Relaxed surfaces of Ba8SnO6 (I4/mmm)

Miller indices refer to the conventional cell with roughly a = 5.6 Å, c = 50.2 Å. A slab's termination, or an adsorbate's site, needn't be the most stable one. Unless it was free, the lattice is the bulk crystal's, which may come from another functional.

A (001) slab with H added as an adsorbate (Ba16HO12Sn2), relaxed in r2SCAN with the first 25 atoms held:
31
Lattice="5.541 0 0 0 5.541 0 0 0 38.3329" pbc="T T F"
Ba 0 0 6.712
Ba 2.771 2.771 6.703
O 2.771 0 6.846
O 0 2.771 6.846
O 2.771 2.771 9.337
O 0 0 9.377
Ba 2.771 0 9.437
Ba 0 2.771 9.437
Ba 0 0 12.231
O 2.771 0 12.231
O 0 2.771 12.231
Ba 2.771 2.771 12.231
Ba 2.771 0 15.003
Ba 0 2.771 15.003
O 2.771 2.771 14.973
O 0 0 15.06
Ba 0 0 17.69
O 2.771 0 17.757
O 0 2.771 17.757
Ba 2.771 2.771 17.812
O 2.771 2.771 20.49
Ba 2.771 0 20.579
Ba 0 2.771 20.579
Sn 0 0 22.662
Ba 2.771 2.771 23.496
Ba 5.54 5.54 26.382
Sn 2.77 2.77 26.984
O 0.01 0.01 29.033
Ba 5.536 2.76 29.358
Ba 2.76 5.536 29.358
H 2.763 2.763 30.397

A (001) slab with CH3 added as an adsorbate (Ba16CH3O12Sn2), relaxed in r2SCAN with the first 25 atoms held:
34
Lattice="5.541 0 0 0 5.541 0 0 0 38.3329" pbc="T T F"
Ba 0 0 6.712
Ba 2.771 2.771 6.703
O 2.771 0 6.846
O 0 2.771 6.846
O 2.771 2.771 9.337
O 0 0 9.377
Ba 2.771 0 9.437
Ba 0 2.771 9.437
Ba 0 0 12.231
O 2.771 0 12.231
O 0 2.771 12.231
Ba 2.771 2.771 12.231
Ba 2.771 0 15.003
Ba 0 2.771 15.003
O 2.771 2.771 14.973
O 0 0 15.06
Ba 0 0 17.69
O 2.771 0 17.757
O 0 2.771 17.757
Ba 2.771 2.771 17.812
O 2.771 2.771 20.49
Ba 2.771 0 20.579
Ba 0 2.771 20.579
Sn 0 0 22.662
Ba 2.771 2.771 23.496
Ba 0.023 5.516 26.403
Sn 2.788 2.749 26.982
O 0.082 5.457 29.049
Ba 2.738 0.053 29.408
Ba 5.48 2.796 29.404
C 3.047 2.49 31.213
H 3.736 1.797 31.74
H 2.071 2.243 31.672
H 3.292 3.463 31.678

A (001) slab with CH3 added as an adsorbate (Ba16CH3O12Sn2), relaxed in r2SCAN with the first 25 atoms held:
34
Lattice="5.541 0 0 0 5.541 0 0 0 38.3329" pbc="T T F"
Ba 0 0 6.712
Ba 2.771 2.771 6.703
O 2.771 0 6.846
O 0 2.771 6.846
O 2.771 2.771 9.337
O 0 0 9.377
Ba 2.771 0 9.437
Ba 0 2.771 9.437
Ba 0 0 12.231
O 2.771 0 12.231
O 0 2.771 12.231
Ba 2.771 2.771 12.231
Ba 2.771 0 15.003
Ba 0 2.771 15.003
O 2.771 2.771 14.973
O 0 0 15.06
Ba 0 0 17.69
O 2.771 0 17.757
O 0 2.771 17.757
Ba 2.771 2.771 17.812
O 2.771 2.771 20.49
Ba 2.771 0 20.579
Ba 0 2.771 20.579
Sn 0 0 22.662
Ba 2.771 2.771 23.496
Ba 5.535 0 26.402
Sn 2.769 2.771 26.978
O 5.518 0 29.061
Ba 2.785 0 29.402
Ba 0.029 2.771 29.401
C 2.515 2.771 31.192
H 1.962 1.91 31.623
H 1.962 3.631 31.623
H 3.448 2.771 31.783
